Relaxed structures: Hg0.25Cd0.75Se/Hg0.6875Cd0.3125Se on GaSb(001)

Each layer is strained to the substrate's lattice, and an alloy is one quasirandom cell.

A superlattice of the two layers (Cd23Hg25Se48), relaxed in r2SCAN:
96
Lattice="8.6394 0 0 0 8.6394 0 0 0 37.0802" pbc="T T T"
Cd 4.324 0.001 0.765
Hg 8.629 -0.001 0.77
Cd 4.327 4.321 0.769
Cd 8.632 4.32 0.773
Se 2.17 0.002 2.303
Se 6.46 0.001 2.324
Se 2.16 4.319 2.288
Se 6.479 4.319 2.309
Cd 6.481 2.165 3.845
Cd 6.481 6.476 3.842
Hg 2.162 2.164 3.858
Hg 2.162 6.476 3.856
Se 4.339 2.161 5.401
Se 8.624 2.161 5.398
Se 4.339 6.479 5.398
Se 8.623 6.48 5.395
Cd 4.325 0 6.925
Cd 8.636 0.001 6.924
Cd 4.325 4.321 6.924
Cd 8.636 4.321 6.924
Se 2.161 4.338 8.443
Se 2.161 8.625 8.446
Se 6.48 4.32 8.46
Se 6.481 8.638 8.461
Hg 2.163 2.163 9.988
Cd 6.476 2.159 9.983
Cd 2.163 6.481 9.996
Cd 6.475 6.479 9.989
Se 4.336 2.161 11.539
Se 8.624 2.175 11.528
Se 4.321 6.478 11.527
Se 8.637 6.46 11.515
Cd 4.329 4.323 13.064
Cd 8.633 4.322 13.075
Cd 4.325 8.635 13.055
Hg 8.627 8.634 13.06
Se 2.17 -0.001 14.587
Se 2.164 4.319 14.583
Se 6.478 4.32 14.611
Se 6.46 8.638 14.619
Hg 2.168 2.16 16.146
Cd 6.477 2.162 16.14
Hg 2.168 6.478 16.145
Cd 6.477 6.476 16.141
Se 4.335 2.145 17.696
Se 8.63 2.16 17.679
Se 4.335 6.495 17.697
Se 8.631 6.479 17.679
Cd 4.316 0 19.245
Hg 8.636 -0.001 19.24
Hg 0 4.32 19.237
Hg 4.322 4.321 19.237
Se 2.167 0 20.786
Se 6.465 0.001 20.791
Se 2.16 4.317 20.793
Se 6.481 4.318 20.8
Hg 2.163 6.481 22.348
Hg 2.162 2.157 22.351
Hg 6.475 2.156 22.355
Hg 6.475 6.482 22.35
Se 0 2.159 23.908
Se 4.318 2.167 23.92
Se -0.001 6.48 23.902
Se 4.319 6.467 23.916
Cd 4.323 4.317 25.458
Hg 8.637 4.321 25.466
Hg 4.323 8.635 25.462
Hg 8.637 8.638 25.462
Se 2.176 4.333 27.005
Se 6.463 4.321 27.016
Se 2.16 8.625 27.018
Se 6.48 8.639 27.029
Cd 6.477 2.165 28.544
Hg 2.169 2.162 28.553
Cd 2.165 6.473 28.558
Cd 6.475 6.475 28.551
Se 4.338 2.145 30.103
Se 8.629 2.162 30.085
Se 4.321 6.497 30.089
Se 8.639 6.479 30.073
Hg 4.321 4.324 31.638
Hg 8.638 4.324 31.641
Cd 4.317 8.636 31.647
Hg 8.636 8.637 31.642
Se 2.167 0.001 33.189
Se 6.467 0 33.191
Se 2.16 4.321 33.195
Se 6.479 4.322 33.199
Hg 2.162 2.158 34.753
Hg 6.474 2.158 34.753
Hg 2.162 6.483 34.752
Hg 6.475 6.484 34.754
Se 4.318 2.16 36.322
Se 8.637 2.172 36.308
Se 4.318 6.481 36.323
Se 8.638 6.468 36.308
